Relaxed structures from a DFT study of the asymmetric 48.2° grain boundary (5 -7 1)/(-1 -1 1) (Σ15) in CsCl-type RuAl

They can include metastable forms and reference structures, such as a clean host or a free molecule. Learned potentials proposed many of the starting structures, and made any amorphous part.

A form of the boundary (86 Al and 86 Ru atoms), relaxed in r2SCAN:
172
Lattice="7.3069 0 0.0048 3.6535 10.5466 -0.0057 -2.2069 -4.1887 30.2511" pbc="T T T"
Al 5.48 5.273 0
Ru 7.937 4.445 0.128
Al 3.086 3.582 0.277
Ru 5.504 2.751 0.468
Al 7.938 1.903 0.635
Ru 3.054 1.063 0.841
Al 5.47 0.194 1.011
Ru 4.25 9.914 1.22
Al 6.69 9.076 1.399
Ru 9.108 8.209 1.621
Al 4.243 7.394 1.771
Ru 6.677 6.558 1.972
Al 9.084 5.7 2.123
Al 6.739 4.03 2.327
Ru 4.267 4.872 2.255
Ru 1.87 3.194 2.489
Al 4.29 2.325 2.68
Ru 6.685 1.463 2.856
Al 1.827 0.632 3.044
Ru 4.267 -0.224 3.296
Al 10.311 9.463 3.477
Ru 5.478 8.664 3.662
Ru 2.996 6.939 4.019
Al 7.907 7.834 3.965
Al 5.459 6.148 4.266
Ru 7.865 5.28 4.404
Ru 5.548 3.617 4.524
Al 3.044 4.467 4.471
Al 7.983 2.705 4.56
Ru 3.062 1.918 4.872
Al 5.491 1.078 5.111
Ru 0.554 0.193 5.296
Al 3.069 -0.612 5.513
Al 4.222 8.078 5.743
Al 9.077 6.551 6.245
Ru 9.197 9.158 6.172
Ru 6.603 7.437 6.287
Al 4.306 3.256 6.526
Ru 1.678 4.023 6.698
Ru 6.842 2.909 6.781
Ru 4.309 5.698 6.829
Al 1.843 1.48 6.905
Ru 4.332 0.922 7.406
Ru 0.921 -0.934 7.596
Al 6.805 5.316 7.986
Al 7.075 9.229 8.123
Al 6.74 0.994 8.28
Al 3.203 7.515 8.281
Al 3.074 3.068 8.616
Ru 1.982 5.333 8.904
Ru 5.627 7.346 8.91
Ru 5.544 3.198 8.979
Ru 5.679 -1.036 9.066
Ru 1.922 0.94 9.257
Al 8.011 3.189 9.928
Al 4.375 5.303 9.858
Al 8.054 7.38 9.942
Al 4.409 1.065 10.014
Al 0.716 -1.137 10.127
Ru 6.813 5.282 10.662
Ru 3.2 -1.068 10.766
Ru 6.84 1.093 10.831
Ru 3.16 7.349 10.815
Ru 3.145 3.191 10.945
Al 5.62 3.193 11.649
Al 1.898 5.296 11.641
Al 5.618 7.374 11.627
Al 5.611 -1.044 11.687
Al 1.956 1.04 11.79
Ru 8.037 3.173 12.539
Ru 4.371 5.276 12.497
Ru 8.032 7.391 12.517
Ru 0.74 -1.068 12.599
Ru 4.399 1.077 12.565
Al 6.807 5.284 13.317
Al 3.185 -1.048 13.382
Al 6.832 1.058 13.417
Al 3.161 7.376 13.399
Al 3.161 3.167 13.474
Ru 5.611 3.174 14.239
Ru 1.933 5.279 14.244
Ru 5.607 -1.044 14.266
Ru 1.954 1.044 14.327
Ru 5.606 7.384 14.25
Al 0.733 3.167 15.125
Al 4.372 5.276 15.095
Al 8.042 7.4 15.089
Al 0.731 -1.065 15.16
Al 4.401 1.059 15.155
Ru 6.819 5.291 15.922
Ru 3.168 -1.05 15.999
Ru 6.84 1.055 16.006
Ru 3.163 3.161 16.011
Ru 3.167 7.379 15.983
Al 5.612 3.168 16.776
Al 1.941 5.277 16.832
Al 5.613 -1.041 16.85
Al 1.966 1.051 16.933
Al 5.589 7.383 16.867
Ru 0.742 -1.057 17.732
Ru 0.736 3.161 17.711
Ru 4.375 5.257 17.684
Ru 8.034 7.403 17.65
Ru 4.402 1.059 17.753
Al 6.818 5.294 18.459
Al 3.155 -1.039 18.623
Al 6.876 1.039 18.609
Al 3.154 3.142 18.6
Al 3.162 7.378 18.562
Ru 5.628 3.144 19.305
Ru 5.614 -1.014 19.435
Ru 1.934 5.242 19.418
Ru 5.574 7.402 19.484
Ru 1.96 1.053 19.588
Al 8.058 7.471 20.122
Al 4.364 5.269 20.236
Al 0.719 -1.046 20.307
Al 0.762 3.145 20.321
Al 4.399 1.031 20.392
Ru 6.852 5.395 20.993
Ru 3.095 7.371 21.183
Ru 3.147 -1.012 21.339
Ru 6.791 1.001 21.346
Ru 3.23 3.137 21.27
Al 5.699 3.267 21.634
Al 5.57 -1.18 21.968
Al 2.034 5.341 21.97
Al 1.699 -2.895 22.126
Al 1.969 1.019 22.263
Ru 7.852 7.268 22.653
Ru 4.441 5.413 22.843
Al 6.93 4.855 23.344
Ru 4.465 0.636 23.421
Ru 1.932 3.425 23.468
Ru 7.096 2.312 23.551
Al 4.468 3.078 23.723
Ru 2.17 -1.102 23.963
Al -0.303 -0.216 24.004
Ru -0.424 -2.823 24.077
Al 4.552 -1.743 24.506
Al 5.705 6.946 24.736
Ru 8.22 6.141 24.953
Al 3.282 5.257 25.138
Ru 5.712 4.417 25.378
Ru 3.225 2.718 25.726
Al 0.791 3.63 25.689
Ru 0.909 1.054 25.845
Al 5.73 1.868 25.778
Al 3.314 0.187 25.983
Ru 5.777 -0.604 26.23
Al 0.867 -1.5 26.285
Ru 3.296 -2.329 26.588
Al -1.537 -3.129 26.772
Ru 4.506 6.559 26.953
Al 6.947 5.703 27.205
Ru 2.089 4.872 27.393
Al 4.484 4.009 27.569
Ru 6.903 3.14 27.76
Al 2.034 2.304 27.922
Ru 4.506 1.462 27.995
Al -0.31 0.635 28.127
Ru 2.097 -0.224 28.277
Al 4.531 -1.06 28.478
Ru -0.335 -1.874 28.629
Al 2.084 -2.742 28.85
Ru 4.524 -3.579 29.029
Al 3.304 6.14 29.238
Ru 5.72 5.272 29.408
Al 0.836 4.432 29.614
Ru 3.269 3.583 29.781
Al 5.688 2.752 29.972
Ru 0.837 1.89 30.121

A form of the boundary (87 Al and 87 Ru atoms), relaxed in r2SCAN:
174
Lattice="7.3069 0 0.0031 3.6535 10.5466 0.0004 -3.0245 1.0211 30.481" pbc="T T T"
Ru 5.48 5.273 0
Al 7.928 4.435 0.161
Ru 3.061 3.588 0.319
Al 5.511 2.745 0.458
Ru 0.629 1.91 0.674
Al 3.048 1.046 0.817
Ru 5.484 0.212 1.042
Al 4.246 9.899 1.186
Ru 6.686 9.056 1.415
Al 9.122 8.226 1.582
Ru 4.254 7.372 1.768
Al 6.673 6.53 1.957
Ru 1.841 5.701 2.086
Al 4.274 4.864 2.246
Ru 6.717 4.011 2.38
Al 1.838 3.178 2.589
Ru 4.292 2.324 2.656
Al 6.727 1.48 2.908
Ru 1.821 0.596 3.038
Al 7.934 10.337 3.278
Ru 3.051 9.494 3.462
Al 5.442 8.614 3.688
Ru 7.884 7.808 3.834
Al 3.03 7.011 4.026
Al 7.912 5.286 4.259
Ru 5.403 6.069 4.301
Al 5.5 3.533 4.511
Ru 3.1 4.507 4.535
Al 3.067 1.877 4.709
Ru 0.617 2.74 4.858
Ru 5.533 1.092 5.176
Al 0.627 0.225 5.316
Ru 6.672 9.951 5.509
Al 9.123 9.133 5.666
Ru 4.187 8.264 6.028
Al 6.515 7.406 6.081
Ru 1.684 6.661 6.222
Al 1.669 4.257 6.549
Ru 6.542 4.782 6.463
Ru 4.159 3.091 6.663
Ru 2.062 1.729 7.039
Ru 4.027 5.644 7.12
Al 6.678 2.332 7.233
Al 4.388 0.57 7.28
Ru 3.178 10.372 7.713
Al 5.666 9.858 7.784
Ru 7.81 8.563 7.916
Al 2.867 7.784 8.182
Al 6.433 5.987 8.482
Al 2.823 3.658 8.671
Ru 5.265 3.761 9
Ru 1.544 5.784 8.97
Ru 5.124 7.901 9.074
Ru 1.417 1.537 9.308
Al 8.878 10.007 9.538
Al 3.961 5.792 10.009
Al 3.931 1.737 10.14
Al 0.306 3.747 10.059
Al 7.542 7.757 10.229
Al 4.099 9.908 10.166
Ru 6.404 1.497 10.667
Ru 6.546 10.038 10.708
Ru 2.702 7.908 10.83
Ru 6.37 5.759 10.942
Ru 2.721 3.712 11.005
Al 5.207 3.644 11.748
Al 1.514 5.811 11.778
Al 5.176 7.899 11.754
Al 1.558 1.557 11.892
Al 8.864 9.992 12.046
Ru 0.311 3.676 12.634
Ru 3.971 5.777 12.631
Ru 4.002 9.993 12.645
Ru 3.988 1.574 12.652
Ru 7.61 7.894 12.686
Al -0.887 1.567 13.411
Al 6.403 5.773 13.531
Al 2.757 7.889 13.498
Al 6.426 10.011 13.468
Al 2.752 3.673 13.568
Ru 1.52 1.554 14.409
Ru 5.196 3.673 14.369
Ru 1.538 5.787 14.37
Ru 5.191 7.89 14.35
Ru 8.856 10.01 14.479
Al 3.949 1.589 15.241
Al 0.326 3.685 15.217
Al 3.974 5.782 15.241
Al 4 9.975 15.241
Al 7.623 7.88 15.265
Ru -0.907 1.555 16.003
Ru 2.758 3.674 16.132
Ru 6.411 5.777 16.113
Ru 2.753 7.891 16.113
Ru 6.429 10.01 16.074
Al 5.197 7.891 16.914
Al 1.523 1.553 17.014
Al 5.192 3.675 16.985
Al 1.546 5.792 16.952
Al 8.836 9.998 17.071
Ru 3.947 1.571 17.838
Ru 0.339 3.67 17.797
Ru 7.638 7.888 17.848
Ru 3.961 9.99 17.83
Ru 3.978 5.788 17.852
Al -0.915 1.572 18.436
Al 6.391 10.007 18.591
Al 2.773 3.666 18.729
Al 6.435 5.754 18.705
Al 2.742 7.92 18.734
Ru 1.579 5.805 19.54
Ru 5.228 7.852 19.477
Ru 5.247 3.657 19.652
Ru 1.403 1.527 19.774
Ru 1.545 10.067 19.815
Al 3.85 1.657 20.317
Al 0.407 3.807 20.253
Al 4.018 9.827 20.343
Al 7.643 7.818 20.424
Al 3.988 5.772 20.474
Al -0.929 1.557 20.944
Ru 6.531 10.028 21.174
Ru 2.825 3.663 21.408
Ru 6.405 5.78 21.512
Ru 2.684 7.803 21.482
Al 5.126 7.907 21.812
Al 1.516 5.577 22.001
Al 5.082 3.78 22.3
Ru 0.139 3.001 22.566
Al 2.283 1.706 22.698
Ru 4.771 1.193 22.77
Al 1.271 9.232 23.249
Al 3.561 10.994 23.202
Ru 3.922 5.92 23.362
Ru 5.887 9.836 23.443
Ru 3.79 8.473 23.819
Al 6.28 7.307 23.933
Ru 1.407 6.782 24.02
Ru 6.265 4.903 24.26
Al 1.434 4.158 24.402
Ru 3.762 3.3 24.454
Al -1.174 2.432 24.817
Ru 1.277 1.614 24.974
Al 7.322 11.34 25.167
Ru 2.416 10.472 25.306
Ru 7.332 8.824 25.624
Al 4.882 9.687 25.773
Ru 4.849 7.057 25.947
Al 2.449 8.031 25.971
Ru 2.546 5.496 26.181
Al 0.037 6.278 26.223
Al 4.919 4.554 26.456
Ru 0.065 3.757 26.648
Al 2.507 2.95 26.794
Ru 4.898 2.071 27.021
Al 0.015 1.227 27.204
Ru 6.128 10.968 27.444
Al 1.222 10.085 27.574
Ru 3.657 9.24 27.827
Al 6.111 8.386 27.893
Ru 1.232 7.554 28.102
Al 3.675 6.7 28.236
Ru 6.108 5.863 28.396
Al 1.276 5.034 28.525
Ru 3.694 4.193 28.714
Al -1.173 3.338 28.901
Ru 1.262 2.508 29.068
Al 3.703 1.666 29.296
Ru 2.465 11.353 29.44
Al 4.901 10.518 29.666
Ru 7.32 9.654 29.808
Al 2.438 8.819 30.024
Ru 4.888 7.976 30.163
Al 0.021 7.13 30.321

A form of the boundary (86 Al and 86 Ru atoms), relaxed in r2SCAN:
172
Lattice="7.3069 0 -0.0018 3.6535 10.5466 -0.0071 -2.257 -4.1673 30.2171" pbc="T T T"
Al 5.48 5.273 0
Ru 7.938 4.443 0.134
Al 3.078 3.583 0.283
Ru 5.498 2.746 0.46
Al 7.936 1.9 0.648
Ru 3.057 1.062 0.84
Al 5.471 0.194 1.019
Ru 4.253 9.905 1.215
Al 6.698 9.079 1.409
Ru 9.116 8.21 1.606
Al 4.238 7.381 1.775
Ru 6.685 6.547 1.957
Al 9.104 5.709 2.132
Ru 4.264 4.86 2.248
Al 6.731 4.018 2.329
Ru 1.871 3.193 2.499
Al 4.302 2.33 2.688
Ru 6.686 1.464 2.863
Al 1.824 0.624 3.044
Ru 4.266 -0.218 3.3
Al 10.314 9.47 3.477
Ru 5.474 8.643 3.651
Al 7.91 7.831 3.925
Ru 3.013 6.959 4.049
Al 5.419 6.131 4.217
Ru 7.858 5.276 4.382
Al 3.053 4.474 4.484
Al 7.96 2.718 4.585
Ru 5.562 3.627 4.554
Ru 3.062 1.931 4.857
Al 5.47 1.075 5.143
Ru 0.563 0.225 5.278
Al 3.033 -0.635 5.507
Al 4.251 8.217 5.817
Ru 9.15 9.125 5.955
Al 9.09 6.551 6.245
Ru 6.582 7.275 6.194
Al 4.314 3.207 6.543
Ru 1.621 4.031 6.678
Ru 4.257 5.713 6.827
Al 1.828 1.516 6.885
Ru 6.818 2.733 6.866
Ru 4.171 0.815 7.463
Al 6.735 0.396 7.582
Ru 1.614 -0.933 7.719
Al 7.544 8.775 7.86
Al 6.762 5.238 7.959
Al 3.209 7.587 8.29
Al 3.019 3.131 8.601
Ru 1.945 5.396 8.892
Ru 5.651 7.295 8.878
Ru 5.515 3.125 8.962
Ru 5.683 -1.004 9.207
Ru 1.671 1.116 9.296
Al 4.345 5.275 9.799
Al 7.96 3.342 9.899
Al 4.303 1.107 10.009
Al 8.06 7.363 10.031
Al 0.72 -1.165 10.088
Ru 3.15 -1.035 10.614
Ru 6.825 1.111 10.702
Ru 6.746 5.307 10.669
Ru 3.171 7.339 10.807
Ru 3.105 3.222 10.934
Al 5.586 3.195 11.635
Al 1.858 5.315 11.646
Al 5.602 7.411 11.631
Al 5.575 -1.038 11.728
Al 1.952 1.041 11.8
Ru 4.37 1.086 12.546
Ru 7.998 3.178 12.508
Ru 4.343 5.288 12.469
Ru 7.997 7.407 12.524
Ru 0.709 -1.05 12.558
Al 3.145 -1.034 13.336
Al 6.77 5.288 13.308
Al 6.803 1.07 13.36
Al 3.13 7.387 13.388
Al 3.12 3.184 13.46
Ru 5.572 3.178 14.218
Ru 1.886 5.293 14.241
Ru 5.569 7.4 14.241
Ru 5.565 -1.025 14.252
Ru 1.918 1.056 14.31
Al 0.698 -1.037 15.117
Al 4.371 1.092 15.14
Al 0.694 3.181 15.107
Al 4.332 5.287 15.068
Al 8.005 7.416 15.092
Ru 6.785 5.324 15.898
Ru 3.134 -1.02 15.967
Ru 6.818 1.087 15.967
Ru 3.131 3.201 15.99
Ru 3.139 7.405 15.957
Al 5.583 3.195 16.748
Al 5.573 -1.008 16.82
Al 1.901 5.31 16.848
Al 1.933 1.092 16.9
Al 5.559 7.413 16.872
Ru 0.707 -1.028 17.685
Ru 4.36 1.091 17.739
Ru 0.705 3.202 17.701
Ru 4.334 5.293 17.662
Ru 7.994 7.429 17.65
Al 6.751 5.338 18.408
Al 3.129 7.418 18.48
Al 3.102 -1.032 18.577
Al 6.845 1.065 18.562
Al 3.117 3.185 18.573
Ru 5.599 3.157 19.275
Ru 5.533 -0.96 19.402
Ru 1.958 1.072 19.539
Ru 1.879 5.269 19.506
Ru 5.553 7.415 19.594
Al 7.984 7.544 20.121
Al 0.643 -0.984 20.178
Al 4.401 5.272 20.2
Al 0.743 3.038 20.309
Al 4.358 1.105 20.409
Ru 7.033 5.263 20.912
Ru 3.02 7.383 21.001
Ru 3.189 3.254 21.247
Ru 3.052 -0.915 21.33
Ru 6.759 0.984 21.316
Al 5.684 3.249 21.608
Al 5.494 -1.207 21.918
Al 1.942 1.141 22.249
Al 1.159 -2.396 22.348
Ru 7.089 7.312 22.49
Al 1.969 5.983 22.627
Ru 4.532 5.564 22.745
Ru 1.885 3.646 23.343
Al 6.875 4.863 23.323
Ru 4.447 0.666 23.381
Ru 7.083 2.349 23.53
Al 4.39 3.173 23.666
Ru 2.121 -0.895 24.014
Al -0.386 -0.171 23.964
Ru -0.446 -2.746 24.253
Al 4.452 -1.838 24.392
Al 5.67 7.015 24.701
Ru 8.141 6.155 24.93
Al 3.234 5.304 25.066
Ru 5.641 4.448 25.351
Al 0.744 3.661 25.623
Al 5.65 1.905 25.725
Ru 3.142 2.752 25.654
Ru 0.845 1.103 25.826
Al 3.284 0.248 25.991
Ru 5.691 -0.58 26.159
Al 0.793 -1.451 26.284
Ru 3.229 -2.264 26.557
Al -1.611 -3.091 26.731
Ru 4.437 6.597 26.908
Al 6.879 5.755 27.164
Ru 2.017 4.916 27.345
Al 4.402 4.049 27.52
Ru 6.833 3.187 27.709
Al 1.973 2.361 27.88
Ru 4.44 1.519 27.961
Al -0.4 0.671 28.076
Ru 2.018 -0.168 28.251
Al 4.466 -1.002 28.434
Ru -0.413 -1.831 28.603
Al 2.006 -2.7 28.799
Ru 4.451 -3.526 28.993
Al 3.233 6.186 29.189
Ru 5.646 5.317 29.368
Al 0.767 4.479 29.56
Ru 3.205 3.633 29.749
Al 5.625 2.796 29.926
Ru 0.765 1.936 30.074

A form of the boundary (86 Al and 86 Ru atoms), relaxed in r2SCAN:
172
Lattice="7.3069 0 0.002 3.6535 10.5466 -0.0031 -2.1921 -4.1971 30.2499" pbc="T T T"
Al 5.48 5.273 0
Ru 7.937 4.445 0.128
Al 3.086 3.582 0.276
Ru 5.504 2.752 0.468
Al 7.938 1.904 0.635
Ru 3.054 1.063 0.841
Al 5.47 0.195 1.011
Ru 4.25 9.914 1.22
Al 6.69 9.077 1.399
Ru 9.108 8.21 1.621
Al 4.242 7.395 1.772
Ru 6.676 6.559 1.972
Al 9.083 5.701 2.123
Al 6.739 4.031 2.327
Ru 4.267 4.873 2.254
Ru 1.87 3.195 2.489
Al 4.29 2.326 2.68
Ru 6.685 1.464 2.856
Al 1.827 0.633 3.044
Ru 4.267 -0.223 3.296
Al 10.311 9.465 3.477
Ru 5.478 8.665 3.662
Ru 2.996 6.94 4.02
Al 7.906 7.836 3.965
Al 5.459 6.149 4.266
Ru 7.864 5.282 4.406
Ru 5.548 3.619 4.522
Al 3.043 4.468 4.471
Al 7.983 2.706 4.56
Ru 3.062 1.919 4.872
Al 5.492 1.08 5.11
Ru 0.554 0.195 5.296
Al 3.069 -0.61 5.513
Al 4.222 8.08 5.743
Al 9.076 6.553 6.246
Ru 9.197 9.16 6.173
Ru 6.602 7.44 6.287
Al 4.307 3.259 6.526
Ru 1.679 4.025 6.699
Ru 6.843 2.912 6.78
Ru 4.309 5.701 6.829
Al 1.845 1.48 6.905
Ru 4.335 0.925 7.406
Ru 0.92 -0.932 7.596
Al 6.806 5.317 7.986
Al 7.073 9.234 8.125
Al 6.743 0.998 8.281
Al 3.205 7.517 8.282
Al 3.076 3.07 8.615
Ru 1.983 5.335 8.904
Ru 5.629 7.349 8.91
Ru 5.545 3.2 8.979
Ru 5.68 -1.033 9.064
Ru 1.924 0.942 9.257
Al 8.013 3.191 9.928
Al 4.376 5.306 9.857
Al 8.056 7.383 9.942
Al 4.412 1.067 10.013
Al 0.718 -1.134 10.126
Ru 6.815 5.284 10.661
Ru 3.202 -1.066 10.766
Ru 6.842 1.095 10.831
Ru 3.162 7.351 10.814
Ru 3.147 3.193 10.945
Al 5.621 3.195 11.649
Al 1.899 5.298 11.64
Al 5.62 7.376 11.626
Al 5.613 -1.042 11.687
Al 1.958 1.042 11.79
Ru 8.039 3.175 12.539
Ru 4.373 5.278 12.496
Ru 8.033 7.393 12.517
Ru 0.741 -1.066 12.599
Ru 4.401 1.079 12.565
Al 6.809 5.286 13.316
Al 3.186 -1.046 13.382
Al 6.834 1.06 13.417
Al 3.162 7.378 13.399
Al 3.163 3.168 13.473
Ru 5.612 3.176 14.238
Ru 1.935 5.281 14.243
Ru 5.608 -1.042 14.266
Ru 1.956 1.046 14.327
Ru 5.607 7.386 14.25
Al 0.735 3.169 15.124
Al 4.374 5.277 15.094
Al 8.044 7.402 15.089
Al 0.725 -1.052 15.16
Al 4.395 1.072 15.155
Ru 6.812 5.304 15.922
Ru 3.161 -1.036 15.999
Ru 6.834 1.069 16.006
Ru 3.156 3.174 16.01
Ru 3.16 7.392 15.982
Al 5.606 3.181 16.776
Al 1.934 5.29 16.832
Al 5.606 -1.028 16.85
Al 1.96 1.064 16.932
Al 5.582 7.396 16.866
Ru 0.735 -1.044 17.732
Ru 0.73 3.174 17.71
Ru 4.367 5.271 17.684
Ru 8.027 7.416 17.65
Ru 4.395 1.072 17.753
Al 6.811 5.307 18.459
Al 3.149 -1.026 18.622
Al 6.869 1.052 18.608
Al 3.147 3.155 18.6
Al 3.155 7.391 18.562
Ru 5.621 3.156 19.304
Ru 5.607 -1.001 19.435
Ru 1.927 5.255 19.418
Ru 5.567 7.415 19.483
Ru 1.954 1.066 19.587
Al 8.05 7.484 20.122
Al 4.357 5.282 20.236
Al 0.713 -1.033 20.307
Al 0.755 3.158 20.32
Al 4.392 1.044 20.392
Ru 6.844 5.407 20.992
Ru 3.088 7.383 21.184
Ru 3.14 -1 21.339
Ru 6.785 1.014 21.345
Ru 3.223 3.149 21.269
Al 5.692 3.279 21.633
Al 5.563 -1.167 21.967
Al 2.026 5.352 21.968
Al 1.695 -2.885 22.124
Al 1.962 1.032 22.263
Ru 7.848 7.281 22.653
Ru 4.434 5.425 22.843
Al 6.923 4.869 23.343
Ru 4.459 0.649 23.42
Ru 1.925 3.437 23.469
Ru 7.089 2.325 23.55
Al 4.461 3.09 23.723
Ru 2.166 -1.091 23.962
Al -0.307 -0.204 24.003
Ru -0.429 -2.811 24.076
Al 4.547 -1.731 24.506
Al 5.699 6.959 24.736
Ru 8.215 6.154 24.953
Al 3.277 5.27 25.138
Ru 5.706 4.43 25.377
Ru 3.22 2.731 25.726
Al 0.785 3.643 25.689
Ru 0.905 1.067 25.843
Al 5.726 1.882 25.778
Al 3.31 0.2 25.982
Ru 5.773 -0.59 26.229
Al 0.862 -1.486 26.284
Ru 3.291 -2.316 26.587
Al -1.542 -3.115 26.771
Ru 4.501 6.573 26.952
Al 6.941 5.717 27.204
Ru 2.084 4.885 27.393
Al 4.479 4.024 27.569
Ru 6.898 3.154 27.76
Al 2.029 2.318 27.922
Ru 4.502 1.476 27.994
Al -0.315 0.648 28.125
Ru 2.092 -0.21 28.277
Al 4.526 -1.046 28.477
Ru -0.34 -1.86 28.628
Al 2.078 -2.727 28.85
Ru 4.519 -3.565 29.028
Al 3.299 6.155 29.238
Ru 5.714 5.287 29.408
Al 0.83 4.446 29.614
Ru 3.264 3.598 29.781
Al 5.683 2.767 29.972
Ru 0.831 1.904 30.121
